Relaxed point defects in TlBa2IrNb2O9 (R-3m)

Each is one defect in a periodic cell, named by the atoms that it adds and removes. Nearby atoms may have rearranged, and its site needn't be the most stable one. Unless it was free, the lattice is the bulk crystal's, which may come from another functional.

O in place of one Ba atom (Ba7Ir4Nb8O37Tl4, charge -4), loosely relaxed in r2SCAN:
60
Lattice="-5.8383 -3.3707 7.4506 0 6.7414 7.4506 -5.8383 3.3707 -7.4506" pbc="T T T"
O -7.403 2.484 -5.099
O -4.208 2.454 -5.131
O -5.825 5.262 -5.13
Nb -3.035 1.734 -1.166
Nb -5.863 6.647 -1.159
Nb -8.302 1.973 -1.034
O -6.691 3.001 -1.043
O -2.898 0.066 0.025
O -4.304 2.591 -0.038
O -5.744 5.155 0.01
O -7.25 7.61 0.01
Tl -8.758 5.135 0.24
Tl -5.799 -0.007 0.286
Tl -3.007 5.022 0.315
O -7.737 2.199 0.936
Nb -6.028 3.281 0.927
O -4.363 -0.959 2.294
O -5.497 1.826 2.296
O -1.356 4.124 2.327
O -4.521 4.167 2.252
O -7.056 4.419 2.297
O -8.827 6.835 2.295
O -2.954 6.896 2.33
O -7.427 -0.899 2.354
O -10.354 4.166 2.353
Ba -2.739 1.618 2.8
Ba -5.819 6.927 2.764
Ba -9.082 1.518 3.02
Ir -5.82 3.393 3.592
Ba -5.814 -0.023 4.63
Ba -8.776 5.126 4.628
Ba -2.963 5.044 4.687
O -4.513 2.58 4.945
O -5.913 4.934 4.949
O -3.137 -0.174 4.999
O -8.533 -0.129 5.042
O -7.169 2.593 4.983
O -1.475 2.731 5.04
O -10.229 2.819 5.045
O -7.553 7.54 5.008
O -4.219 7.476 5.032
Nb -5.845 3.383 6.286
O -4.345 -0.799 7.313
O -4.311 4.259 7.253
O -8.725 6.749 7.287
O -7.251 -0.864 7.373
O -5.801 1.731 7.428
O -7.246 4.231 7.443
O -10.225 4.297 7.371
Nb -5.785 -0.076 8.361
Nb -8.808 5.166 8.359
Nb -2.833 5.125 8.501
Ba -5.909 3.343 10.115
Ir -5.865 0.06 11.148
Ir -8.734 5.026 11.149
Ir -3.025 5.011 11.108
O -4.424 4.195 12.269
O -5.928 1.624 12.454
O -7.408 4.201 12.455
Tl -5.727 3.451 14.321

O in place of one Ir atom (Ba8Ir3Nb8O37Tl4, charge -3), loosely relaxed in r2SCAN:
60
Lattice="-5.8383 -3.3707 7.4506 0 6.7414 7.4506 -5.8383 3.3707 -7.4506" pbc="T T T"
O -7.433 2.47 -4.998
O -4.235 2.473 -4.997
O -5.848 5.244 -5.011
Ir -8.752 1.682 -3.645
Ir -5.836 6.766 -3.65
Ba -5.829 3.391 -2.519
Nb -8.699 1.752 -1.013
Nb -2.999 1.77 -1.048
Nb -5.853 6.719 -1.019
O -4.408 2.736 -0.199
O -8.788 0.051 0.084
O -2.949 0.108 0.11
O -7.342 2.553 0.117
O -1.485 2.576 0.051
O -5.858 5.108 0.108
O -4.397 7.613 0.054
Tl -8.734 5.085 0.167
Nb -5.822 3.474 1.479
O -5.266 1.536 1.798
O -7.379 -0.921 2.428
O -4.394 4.191 2.402
O -7.24 4.375 2.375
O -8.799 6.905 2.438
O -2.907 6.877 2.427
O -4.278 -0.947 2.491
O -10.345 4.185 2.453
O -1.327 4.2 2.474
Ba -8.894 1.634 2.739
Ba -5.84 6.829 2.733
Ba -2.799 1.659 2.851
O -6.226 1.927 2.869
Ir -8.72 -1.686 3.768
Ba -8.693 5.038 4.603
Ba -2.937 5.071 4.631
Ba -5.844 -0.015 4.748
O -8.676 -0.07 5.036
O -5.812 5.021 5.047
O -2.864 -0.084 5.109
O -4.404 2.536 5.096
O -10.328 2.556 5.124
O -1.361 2.573 5.119
O -4.273 7.627 5.077
O -7.352 7.672 5.127
O -7.306 2.602 5.16
Nb -5.813 3.383 5.965
Tl -5.859 6.689 7.205
Tl -8.734 1.748 7.364
O -4.411 -0.808 7.481
O -5.849 1.731 7.504
O -7.303 4.267 7.459
O -4.37 4.28 7.457
O -1.469 4.256 7.513
Nb -5.863 0.083 8.506
Nb -8.709 5.061 8.5
Nb -2.98 5.101 8.513
Ba -5.844 3.413 9.965
O -5.859 1.59 12.601
O -7.375 4.292 12.583
O -4.27 4.274 12.609
Tl -5.844 3.402 14.634

O in place of one Ir atom (Ba8Ir3Nb8O37Tl4, charge -5), loosely relaxed in r2SCAN:
60
Lattice="-5.8383 -3.3707 7.4506 0 6.7414 7.4506 -5.8383 3.3707 -7.4506" pbc="T T T"
Tl -5.864 3.425 -7.009
O -5.797 5.201 -5.14
O -7.397 2.499 -4.996
O -4.278 2.506 -4.957
Ba -5.845 3.445 -2.811
Nb -5.851 6.814 -1.084
Nb -3.051 1.748 -1.039
Nb -8.624 1.76 -1.027
O -4.453 2.838 -0.355
O -7.244 2.836 -0.29
O -5.822 5.389 0.198
O -8.658 0.22 0.257
O -3.031 0.205 0.254
Nb -5.82 3.467 1.265
O -5.812 1.679 1.717
O -7.239 4.096 2.332
O -4.397 4.086 2.328
O -10.354 4.26 2.342
O -1.314 4.256 2.349
O -8.628 6.884 2.365
O -3.063 6.908 2.393
O -7.412 -0.986 2.529
O -4.292 -1.014 2.523
Ba -5.834 6.604 2.852
Ba -8.264 1.66 3.035
Ba -3.393 1.656 3.029
Ir -8.706 8.367 3.779
Ir -2.959 8.379 3.806
O -5.823 1.746 4.274
Ba -8.833 5.078 4.599
Ba -2.846 5.08 4.597
O -5.822 4.884 4.948
Ba -5.827 -0.627 4.959
O -3.045 -0.131 5.037
O -1.262 2.544 5.046
O -10.394 2.568 5.048
O -8.544 -0.122 5.064
O -4.326 7.523 5.11
O -7.308 7.606 5.098
O -9.959 7.488 5.167
O -1.688 7.491 5.163
O -7.737 2.928 5.313
O -3.906 2.913 5.32
Nb -5.818 3.104 5.647
Tl -5.839 6.605 7.132
O -5.841 1.712 7.325
Tl -8.711 1.803 7.324
O -10.181 4.445 7.318
O -1.529 4.429 7.298
O -7.301 -0.83 7.438
O -4.381 -0.798 7.39
Tl -2.956 1.785 7.384
O -7.307 4.335 7.594
O -4.409 4.329 7.567
Nb -5.845 0.056 8.476
Nb -8.733 5.132 8.495
Nb -2.982 5.11 8.494
Ba -5.86 3.39 9.707
Ir -5.828 0.013 11.113
O -5.837 1.584 12.412

O in place of one Nb atom (Ba8Ir4Nb7O37Tl4, charge -3, atomic moments summing to 1.8 μB), loosely relaxed in r2SCAN:
60
Lattice="-5.8383 -3.3707 7.4506 0 6.7414 7.4506 -5.8383 3.3707 -7.4506" pbc="T T T"
Tl -5.834 3.357 -7.25
O -4.299 2.437 -5.189
O -7.367 2.462 -5.199
O -5.816 5.151 -5.185
Ba -5.818 3.357 -2.13
Nb -5.813 6.733 -1.066
Nb -8.726 1.673 -1.041
Nb -2.91 1.661 -1.041
O -7.37 2.453 -0.07
O -5.788 5.167 -0.11
O -4.243 2.437 -0.016
Tl -8.596 4.944 0.178
Tl -5.813 0.361 0.477
Tl -3.243 4.835 0.492
O -7.371 -0.875 2.313
O -4.301 -0.936 2.315
O -1.416 4.116 2.293
O -6.676 4.258 2.296
O -8.672 6.817 2.305
O -2.861 6.816 2.303
O -8.096 4.067 2.482
O -5.691 1.608 2.731
O -4.117 4.117 2.721
Ba -2.811 1.633 2.838
Ba -8.815 1.579 2.881
Ba -5.813 6.826 2.86
Ir -5.627 3.288 3.563
Ba -8.816 5.084 4.847
Ba -5.812 -0.089 4.865
O -7.13 2.623 4.893
O -10.307 2.68 4.934
O -5.758 4.86 4.866
Ba -2.833 5.071 4.851
O -8.778 -0.182 4.979
O -2.918 -0.178 4.975
O -1.246 2.544 4.952
O -4.428 2.55 5.042
O -4.22 7.632 4.977
O -7.404 7.662 4.972
Nb -5.865 3.333 6.309
O -7.221 -0.855 7.303
O -5.896 1.652 7.286
O -7.288 4.233 7.317
O -1.484 4.248 7.305
O -10.169 4.266 7.333
O -2.863 6.672 7.346
O -4.394 -0.835 7.372
O -4.401 4.195 7.372
O -8.765 6.686 7.353
Nb -5.839 0.024 8.505
Nb -8.718 5.029 8.507
Nb -2.947 5.003 8.504
O -4.63 1.03 9.702
Ba -5.836 3.396 10.23
Ir -5.835 0.024 11.053
Ir -8.752 5.042 11.08
Ir -2.889 5.043 11.078
O -5.855 1.578 12.345
O -7.385 4.278 12.356
O -4.25 4.261 12.368

O in place of one Nb atom (Ba8Ir4Nb7O37Tl4, charge -5), loosely relaxed in r2SCAN:
60
Lattice="-5.8383 -3.3707 7.4506 0 6.7414 7.4506 -5.8383 3.3707 -7.4506" pbc="T T T"
Tl -5.829 3.385 -7.249
O -5.739 5.112 -5.153
O -4.369 2.371 -5.137
O -7.401 2.494 -5.146
Ba -5.846 3.326 -2.888
Nb -8.685 1.696 -1.175
Nb -2.927 1.702 -1.025
Nb -5.797 6.742 -1.05
O -7.153 2.595 -0.743
O -10.143 2.569 -0.083
Tl -8.537 4.95 -0.019
O -8.695 0.142 0.09
O -4.059 2.423 0.235
O -5.761 5.484 0.278
Tl -5.856 0.588 0.591
Tl -3.265 4.843 0.566
O -7.495 3.424 1.51
O -8.576 6.796 2.237
O -4.256 -0.865 2.279
O -1.339 4.115 2.318
O -2.869 6.849 2.303
O -7.363 -0.92 2.379
O -10.301 4.214 2.358
Ba -3.086 1.762 2.813
O -7.335 4.092 2.817
O -4.289 4.233 2.787
Ba -5.816 6.518 2.812
O -5.751 1.559 2.852
Ba -8.682 1.677 2.889
Ir -11.649 3.332 3.646
Ir -2.941 8.404 3.657
Ir -5.77 3.324 3.813
O -3.152 -0.163 4.846
Ba -8.819 5.044 4.837
Ba -2.862 5.096 4.836
Ba -5.857 -0.082 4.855
O -7.508 7.415 4.872
O -8.833 -0.18 5.019
O -1.243 2.505 5.032
O -10.328 2.582 5.018
O -4.258 7.669 5.034
O -7.238 2.498 5.125
O -4.329 2.667 5.15
O -5.8 5.001 5.092
Nb -5.867 3.374 6.289
O -10.12 4.43 7.224
O -1.489 4.359 7.215
O -7.135 -0.873 7.302
O -2.863 6.664 7.286
O -5.814 1.685 7.446
O -7.315 4.272 7.398
O -4.431 4.196 7.52
Nb -5.759 0.022 8.493
Nb -2.948 5.016 8.454
Nb -8.71 5.097 8.502
Ba -5.837 3.359 10.159
Ir -2.937 4.992 11.042
O -5.837 1.571 12.328
O -4.271 4.198 12.372
O -7.373 4.292 12.364

O in place of one Nb atom (Ba8Ir4Nb7O37Tl4, charge -4, atomic moments summing to 0.9 μB), loosely relaxed in r2SCAN:
60
Lattice="-5.8383 -3.3707 7.4506 0 6.7414 7.4506 -5.8383 3.3707 -7.4506" pbc="T T T"
Tl -5.821 3.359 -7.219
O -7.335 2.448 -5.211
O -4.266 2.445 -5.192
O -5.8 5.158 -5.191
Ba -5.818 3.366 -2.184
Nb -2.908 1.645 -1.051
Nb -8.734 1.658 -1.058
Nb -5.799 6.742 -1.079
O -4.253 2.447 -0.057
O -7.365 2.467 -0.133
O -5.82 5.195 -0.079
Tl -8.558 4.916 0.167
Tl -5.815 0.419 0.512
Tl -3.271 4.81 0.517
O -7.34 -0.904 2.311
O -4.253 -0.873 2.312
O -1.421 4.124 2.293
O -8.62 6.797 2.301
O -2.89 6.809 2.316
O -8.152 3.929 2.385
O -6.823 4.465 2.611
O -5.799 1.668 2.732
Ba -2.86 1.643 2.825
O -4.131 4.033 2.765
Ba -5.776 6.855 2.845
Ba -8.789 1.535 2.874
Ir -8.704 8.409 3.606
Ir -5.667 3.339 3.71
Ba -8.772 5.064 4.706
Ba -5.802 -0.066 4.83
Ba -2.811 5.074 4.817
O -2.898 -0.189 4.949
O -1.241 2.539 4.941
O -10.319 2.661 4.93
O -7.24 2.708 4.94
O -8.729 -0.179 4.979
O -5.646 4.964 5.013
O -7.406 7.63 4.956
O -4.226 7.662 4.959
O -4.405 2.431 5.071
Nb -5.82 3.337 6.231
O -5.937 1.601 7.238
O -7.249 -0.899 7.345
O -10.164 4.268 7.331
O -1.49 4.269 7.266
O -2.897 6.648 7.322
O -4.397 -0.849 7.354
O -7.264 4.191 7.375
O -8.751 6.684 7.359
O -4.416 4.124 7.479
Nb -5.843 0.047 8.477
Nb -8.675 5.005 8.476
Nb -2.948 4.981 8.494
O -4.667 1.065 9.681
Ba -5.838 3.414 10.192
Ir -5.836 0.027 11.04
Ir -8.735 5.044 11.072
O -5.847 1.585 12.331
O -4.244 4.269 12.338
O -7.38 4.258 12.356

O in place of one Tl atom (Ba8Ir4Nb8O37Tl3, charge -3), loosely relaxed in r2SCAN:
60
Lattice="-5.8383 -3.3707 7.4506 0 6.7414 7.4506 -5.8383 3.3707 -7.4506" pbc="T T T"
O -4.388 2.347 -5.078
O -7.457 2.59 -5.073
O -5.745 5.162 -5.035
Ba -5.92 3.242 -2.709
Nb -5.841 6.771 -1.136
Nb -2.854 1.638 -1.019
Nb -9.116 1.703 -0.966
O -7.192 2.528 -0.199
O -4.408 2.48 -0.013
O -5.827 5.099 0.094
O -1.653 2.439 0.214
Tl -2.879 4.971 0.309
O -9.465 2.688 0.753
Nb -5.922 3.32 0.98
O -1.333 4.012 2.33
O -4.334 -0.968 2.368
O -7.465 -0.877 2.37
O -5.805 1.831 2.384
O -7.204 4.047 2.41
O -4.516 4.15 2.415
O -8.621 6.806 2.384
O -2.931 6.804 2.362
O -10.456 4.226 2.459
Ba -5.855 6.658 2.632
Ba -2.897 1.732 2.682
Ba -8.753 1.641 2.953
Ir -0.052 3.341 3.744
Ir -8.763 8.38 3.697
Ir -2.98 8.376 3.697
Ir -5.829 3.351 3.755
Ba -5.891 -0.034 4.515
Ba -8.774 5.069 4.762
Ba -2.942 5.069 4.782
O -4.292 7.56 5.03
O -8.836 -0.211 5.068
O -3.097 -0.212 5.092
O -1.338 2.406 5.106
O -7.198 2.506 5.083
O -10.298 2.607 5.065
O -4.412 2.637 5.076
O -5.888 4.912 5.11
O -7.498 7.664 5.102
Nb -5.856 3.282 6.386
O -5.251 -1.244 6.682
Tl -5.933 6.746 7.123
Tl -2.885 1.726 7.323
O -3.001 6.634 7.349
O -5.797 1.54 7.405
O -10.193 4.207 7.376
O -1.469 4.195 7.445
O -8.802 6.706 7.416
O -7.3 4.146 7.492
O -4.416 4.116 7.527
Nb -5.615 -0.247 8.389
Nb -8.823 5.075 8.534
Nb -2.905 5.051 8.57
Ba -5.854 3.279 10.095
O -4.218 4.076 12.373
O -6.01 1.573 12.484
O -7.441 4.298 12.478

Ba in place of one O atom (Ba9Ir4Nb8O35Tl4, charge +2), loosely relaxed in r2SCAN:
60
Lattice="-5.8383 -3.3707 7.4506 0 6.7414 7.4506 -5.8383 3.3707 -7.4506" pbc="T T T"
O -4.256 2.459 -5.052
O -7.408 2.456 -5.034
O -5.84 5.179 -5.046
Ir -8.737 1.685 -3.674
Ir -2.941 1.71 -3.654
Ba -5.829 3.379 -2.854
O -4.293 1.026 -2.234
Nb -5.896 6.777 -1.212
Nb -8.539 1.56 -1.125
Nb -2.885 1.724 -0.989
O -7.093 2.455 -0.053
O -5.881 5.065 -0.062
O -2.916 0.006 0.043
O -4.421 7.582 -0.017
O -9.858 2.308 0.246
O -4.141 2.688 0.24
Tl -5.785 -0.027 0.258
Nb -5.811 3.441 1.075
Ba -2.379 4.76 1.644
O -7.43 -0.95 2.411
O -5.793 1.867 2.422
O -7.18 4.149 2.398
O -10.355 4.212 2.376
O -8.751 6.881 2.433
O -4.26 -0.904 2.468
O -4.566 4.28 2.534
Ba -8.638 1.624 2.638
O -3.046 6.876 2.562
Ba -5.852 6.761 2.702
Ba -2.985 1.514 2.885
Ir -0.263 3.526 3.493
Ir -5.865 3.396 3.789
Ba -8.756 5.06 4.59
Ba -5.841 0.016 4.75
O -8.708 -0.088 5.048
O -7.188 2.534 5.035
O -10.408 2.676 4.975
O -1.453 2.669 4.986
O -7.283 7.594 4.984
O -4.53 2.562 5.128
Ba -3.06 5.143 5.088
O -2.881 -0.148 5.155
O -5.971 4.9 5.222
Tl -8.926 1.788 6.342
Nb -5.858 3.325 6.455
Tl -2.875 1.676 7.293
O -5.831 1.533 7.447
O -1.506 4.225 7.432
O -8.601 6.566 7.358
O -7.192 -0.814 7.525
O -4.395 4.189 7.508
O -7.319 3.9 7.712
Nb -5.523 -0.178 8.447
Nb -8.798 5.001 8.531
Nb -2.892 5.036 8.556
Ba -5.726 3.532 10.358
O -6.003 1.617 12.441
O -4.233 4.276 12.601
O -7.388 4.35 12.584
Tl -5.81 3.334 14.77

Ba in place of one O atom (Ba9Ir4Nb8O35Tl4, charge +4), loosely relaxed in r2SCAN:
60
Lattice="-5.8383 -3.3707 7.4506 0 6.7414 7.4506 -5.8383 3.3707 -7.4506" pbc="T T T"
O -4.286 2.489 -5.11
O -7.423 2.462 -5.004
Ir -2.956 1.694 -3.718
Ir -8.746 1.67 -3.641
Ba -5.843 3.258 -2.743
O -7.037 5.75 -2.467
O -4.226 1.03 -2.251
Nb -8.555 1.521 -1.07
Nb -5.942 6.831 -1.068
Nb -2.812 1.752 -0.954
Tl -8.676 5.061 -0.062
O -5.833 5.092 -0.059
O -7.087 2.467 -0.04
O -4.471 7.567 0.001
Tl -5.772 -0.009 0.129
O -2.884 0.061 0.087
Tl -5.81 10.072 0.071
O -4.071 2.764 0.218
O -9.868 2.199 0.416
Nb -5.788 3.437 1.091
Ba -2.355 4.687 1.549
O -0.743 2.089 2.167
O -7.393 -0.966 2.365
O -5.778 1.876 2.404
O -7.145 4.174 2.377
O -8.697 6.897 2.422
O -4.295 -0.938 2.495
O -4.506 4.267 2.542
O -3.02 6.799 2.54
Ba -8.463 1.565 2.659
Ba -5.825 6.758 2.718
Ba -3.165 1.461 3.072
Ir -0.103 3.285 3.534
Ir -5.838 3.406 3.784
Ba -8.671 5.123 4.614
Ba -5.871 -0.021 4.82
O -10.32 3.011 4.825
O -0.255 4.829 4.881
O -8.734 -0.106 4.982
O -7.156 2.535 5.042
O -7.282 7.621 5.027
O -4.503 2.611 5.141
Ba -3.11 5.226 5.095
O -2.973 -0.2 5.233
O -5.941 4.904 5.221
Tl -9.016 1.826 6.213
Nb -5.85 3.34 6.464
O -7.056 -0.711 7.224
O -8.577 6.514 7.347
O -5.761 1.519 7.408
O -1.557 4.248 7.358
O -4.408 4.21 7.536
O -7.361 3.804 7.675
Nb -5.445 -0.111 8.437
Nb -8.762 4.973 8.582
Nb -2.96 5.088 8.616
O -4.609 1.006 9.808
Ba -5.747 3.531 10.42
O -7.442 4.318 12.519
O -4.225 4.236 12.641

Ba in place of one O atom (Ba9Ir4Nb8O35Tl4, charge +3, atomic moments summing to 0.8 μB), loosely relaxed in r2SCAN:
60
Lattice="-5.8383 -3.3707 7.4506 0 6.7414 7.4506 -5.8383 3.3707 -7.4506" pbc="T T T"
O -4.29 2.477 -5.112
O -7.414 2.447 -5.006
Ir -2.959 1.698 -3.707
Ir -8.744 1.687 -3.64
Ba -5.849 3.398 -2.831
O -4.249 1.039 -2.245
Nb -8.536 1.54 -1.079
Nb -5.916 6.805 -1.113
Nb -2.836 1.73 -0.943
O -7.056 2.454 -0.065
Tl -8.694 5.042 -0.11
O -5.826 5.044 -0.117
Tl -5.767 -0.03 0.132
O -2.878 0.011 0.06
Tl -5.802 10.07 0.053
O -4.061 2.717 0.259
O -9.805 2.278 0.408
Nb -5.796 3.434 1.1
Ba -2.356 4.72 1.515
O -0.403 1.895 2.305
O -7.403 -0.955 2.381
O -5.779 1.858 2.398
O -7.184 4.167 2.352
O -4.267 -0.912 2.481
O -4.524 4.294 2.529
O -3.044 6.815 2.536
O -8.733 6.887 2.457
Ba -8.5 1.553 2.658
Ba -5.853 6.758 2.774
Ba -3.07 1.508 2.968
Ir -0.289 3.546 3.543
Ir -5.86 3.406 3.758
Ba -8.788 5.057 4.621
O -10.448 2.675 4.744
Ba -5.845 -0.007 4.859
O -8.712 -0.121 5.012
O -7.167 2.542 5.02
O -1.423 2.676 5.008
O -7.291 7.602 5.019
O -4.529 2.601 5.1
Ba -3.072 5.167 5.089
O -2.918 -0.16 5.205
O -5.955 4.873 5.216
Tl -9.008 1.825 6.215
Nb -5.849 3.3 6.479
O -7.083 -0.781 7.34
O -5.8 1.477 7.363
O -10.229 4.18 7.389
O -8.581 6.539 7.352
O -4.381 4.175 7.518
O -1.479 4.211 7.455
O -7.312 3.838 7.707
Nb -5.474 -0.17 8.485
Nb -8.771 4.98 8.575
Nb -2.925 5.044 8.612
O -4.687 1.068 9.788
Ba -5.762 3.57 10.415
O -5.924 1.584 12.471
O -7.448 4.315 12.528
O -4.24 4.298 12.651

Ba in place of one Ir atom (Ba9Ir3Nb8O36Tl4, charge -1), loosely relaxed in r2SCAN:
60
Lattice="-5.8383 -3.3707 7.4506 0 6.7414 7.4506 -5.8383 3.3707 -7.4506" pbc="T T T"
Tl -5.922 3.339 -7.025
O -4.25 2.549 -4.968
O -7.457 2.558 -5.021
O -5.958 5.237 -5.019
Ir -2.908 1.712 -3.634
Ba -5.909 3.445 -2.674
Nb -3.095 1.783 -1.085
Nb -5.882 6.885 -1.079
Nb -8.487 1.696 -1.001
O -4.429 3.025 -0.537
O -7.165 2.722 -0.156
O -1.499 2.522 0.075
O -10.196 2.55 0.092
O -3.027 0.179 0.177
O -5.927 5.377 0.185
O -8.663 0.203 0.287
Nb -5.647 3.612 1.251
O -5.003 1.866 1.621
O -8.626 6.863 2.336
O -7.149 3.563 2.41
O -10.406 4.19 2.421
O -1.359 4.229 2.419
O -4.449 4.454 2.384
O -3.003 6.977 2.414
O -4.342 -1.022 2.538
O -7.376 -0.94 2.49
Ba -9.281 1.719 2.525
Ba -2.769 1.673 2.835
Ba -5.787 6.836 2.786
Ba -6.282 1.299 3.554
Ir -0.059 3.414 3.776
Ir -8.707 8.35 3.769
Ba -8.75 4.972 4.501
Ba -2.95 5.084 4.61
O -4.542 2.579 5.023
O -5.834 5.111 5.045
O -3.04 -0.201 5.102
O -8.273 -0.124 5.091
O -10.396 2.578 5.105
O -1.421 2.64 5.135
O -1.727 7.412 5.125
O -4.326 7.6 5.065
O -7.235 7.718 5.066
O -9.786 7.316 5.185
Ba -5.706 -1.113 5.328
O -7.375 2.801 5.256
Nb -5.823 3.539 6.022
Tl -8.743 1.816 7.24
Tl -2.953 1.732 7.31
Tl -5.775 6.773 7.288
O -10.198 4.426 7.392
O -1.512 4.454 7.388
O -5.859 1.754 7.465
O -7.257 4.342 7.527
O -4.398 4.287 7.463
Nb -5.925 0.143 8.455
Nb -8.711 5.089 8.496
Nb -3.008 5.124 8.533
Ba -5.872 3.358 9.86
O -5.83 1.661 12.475

Ir in place of one O atom (Ba8Ir5Nb8O35Tl4, charge +1), loosely relaxed in r2SCAN:
60
Lattice="-5.8383 -3.3707 7.4506 0 6.7414 7.4506 -5.8383 3.3707 -7.4506" pbc="T T T"
Tl -5.824 3.376 -7.302
O -4.323 2.318 -5.106
O -5.939 5.25 -5.074
O -7.348 2.453 -4.998
Ir -8.729 1.667 -3.665
Ba -5.817 3.338 -2.659
Nb -5.815 6.717 -1.095
Nb -2.924 1.638 -1.039
Nb -8.783 1.699 -0.97
O -4.38 2.594 -0.142
O -5.847 5.024 -0.126
O -7.277 7.582 0.031
O -8.742 -0.004 0.083
Tl -5.854 0.006 0.123
O -2.908 0.017 0.068
O -10.194 2.513 0.101
O -7.275 2.51 0.054
Tl -8.758 5.039 0.117
Nb -5.803 3.378 1.087
O -4.314 4.259 2.232
O -2.908 6.643 2.23
O -7.351 -1.021 2.342
O -5.73 1.811 2.342
O -7.118 4.235 2.342
O -4.254 -0.91 2.433
O -10.425 4.208 2.375
Ir -2.184 4.638 2.391
O -8.715 6.82 2.451
Ba -8.842 1.738 2.728
Ba -5.823 6.722 2.83
Ba -2.974 1.536 2.932
Ir -5.711 3.431 3.642
Ir -0.272 3.537 3.578
Ir -2.907 8.268 3.643
Ba -5.886 0.025 4.784
Ba -8.732 5.057 4.79
O -8.78 -0.245 4.866
O -10.461 2.619 4.896
O -7.101 2.655 4.885
O -4.476 2.632 5.029
O -1.423 2.685 5.03
O -5.762 4.916 5.028
O -4.219 7.581 5.038
O -2.911 -0.155 5.119
O -7.414 7.634 5.129
Ba -2.926 5.062 5.236
Nb -5.801 3.399 6.406
Tl -8.736 1.679 6.99
O -7.253 -0.825 7.279
O -5.803 1.641 7.274
O -10.179 4.214 7.311
O -7.346 4.194 7.309
O -4.384 4.202 7.514
Nb -5.958 0.079 8.528
Nb -8.749 5.015 8.534
Nb -2.866 5.023 8.672
Ba -5.733 3.487 10.378
O -5.896 1.573 12.469
O -7.428 4.255 12.487
O -4.242 4.28 12.573

Ir in place of one O atom (Ba8Ir5Nb8O35Tl4, charge +3), loosely relaxed in r2SCAN:
60
Lattice="-5.8383 -3.3707 7.4506 0 6.7414 7.4506 -5.8383 3.3707 -7.4506" pbc="T T T"
O -7.36 2.413 -4.964
Ir -8.713 1.66 -3.611
Ba -5.777 3.37 -2.705
Nb -5.805 6.717 -1.107
Nb -8.752 1.679 -1.042
Nb -2.929 1.651 -1.024
O -4.436 2.593 -0.21
O -5.809 5.006 -0.143
Tl -8.738 5.067 -0.009
Tl -5.842 10.084 0.041
O -8.769 0.021 0.112
Tl -5.81 -0.022 0.13
O -2.909 0.033 0.106
O -7.327 2.498 0.125
O -7.272 7.565 0.061
O -10.183 2.498 0.175
Nb -5.859 3.316 1.034
O -7.349 -0.959 2.328
O -5.746 1.788 2.329
O -4.147 3.941 2.302
O -6.999 4.297 2.332
O -4.298 8.979 2.339
O -0.286 1.934 2.366
Ir -2.433 4.778 2.374
O -4.209 -0.942 2.483
O -8.69 6.85 2.494
Ba -8.779 1.686 2.718
Ba -2.953 1.449 2.928
Ba -5.858 6.755 2.876
Ir -5.653 3.401 3.641
Ir -0.422 3.618 3.579
Ba -5.912 0.042 4.745
Ba -8.732 5.007 4.741
O -8.814 -0.237 4.823
O -10.547 2.704 4.766
O -7.112 2.693 4.834
O -5.704 4.886 5.018
O -4.159 7.548 5.02
O -4.507 2.559 5.076
O -1.467 2.7 5.059
O -2.906 -0.127 5.169
O -7.37 7.62 5.192
Ba -2.942 5.07 5.305
Nb -5.818 3.389 6.412
Tl -8.74 1.674 6.89
O -7.33 -0.745 7.332
O -5.937 1.648 7.306
O -10.163 4.18 7.338
O -7.375 4.226 7.256
O -4.4 4.181 7.554
Nb -5.835 0.002 8.469
Nb -8.721 5.095 8.486
Nb -2.848 5.003 8.647
O -4.735 0.971 9.812
O -8.384 3.306 9.775
Ba -5.649 3.518 10.392
Ir -8.69 4.885 11.098
O -5.975 1.603 12.511
O -7.389 4.323 12.533
O -4.261 4.263 12.618

Ir in place of one O atom (Ba8Ir5Nb8O35Tl4, charge +5), loosely relaxed in r2SCAN:
60
Lattice="-5.8383 -3.3707 7.4506 0 6.7414 7.4506 -5.8383 3.3707 -7.4506" pbc="T T T"
O -7.334 2.403 -4.977
Ir -8.693 1.652 -3.628
Ba -5.766 3.358 -2.757
Nb -8.675 1.631 -1.092
Nb -5.752 6.674 -1.114
Nb -2.922 1.651 -0.986
O -5.815 4.992 -0.169
O -4.354 2.628 -0.109
O -7.246 7.557 0.019
O -8.733 -0.015 0.088
O -2.883 0.042 0.119
O -7.285 2.487 0.105
Tl -5.777 -0.04 0.188
O -10.09 2.438 0.212
Nb -5.872 3.307 1.039
O -7.36 -0.987 2.34
O -5.742 1.804 2.349
O -0.322 2.025 2.399
O -4.189 4.057 2.395
O -6.981 4.278 2.356
Ir -2.402 4.751 2.431
O -2.642 6.659 2.394
O -4.272 8.974 2.364
O -4.175 -0.953 2.463
O -8.665 6.842 2.477
Ba -8.742 1.662 2.727
Ba -2.965 1.436 2.882
Ba -5.832 6.742 2.866
Ir -0.54 3.694 3.538
Ir -5.644 3.391 3.679
Ir -2.842 8.247 3.685
Ba -5.877 0.017 4.711
Ba -8.739 4.999 4.689
O -8.795 -0.231 4.831
O -10.544 2.697 4.768
O -7.119 2.699 4.834
O -1.479 2.754 5.001
O -4.502 2.539 5.082
O -5.705 4.868 5.057
O -4.156 7.58 5.072
O -2.888 -0.144 5.164
O -7.326 7.59 5.156
Ba -2.994 5.114 5.342
Nb -5.803 3.397 6.451
Tl -8.697 1.662 6.879
O -7.255 -0.762 7.319
O -5.895 1.603 7.3
Tl -2.876 1.694 7.336
O -7.362 4.143 7.338
O -10.158 4.18 7.312
O -4.392 4.163 7.565
Nb -5.732 -0.049 8.373
Nb -8.725 5.099 8.486
Nb -2.781 4.979 8.635
O -4.823 0.97 9.832
Ba -5.647 3.545 10.325
O -5.996 1.592 12.441
O -7.378 4.305 12.534
O -4.242 4.26 12.609
Tl -5.825 3.322 14.809
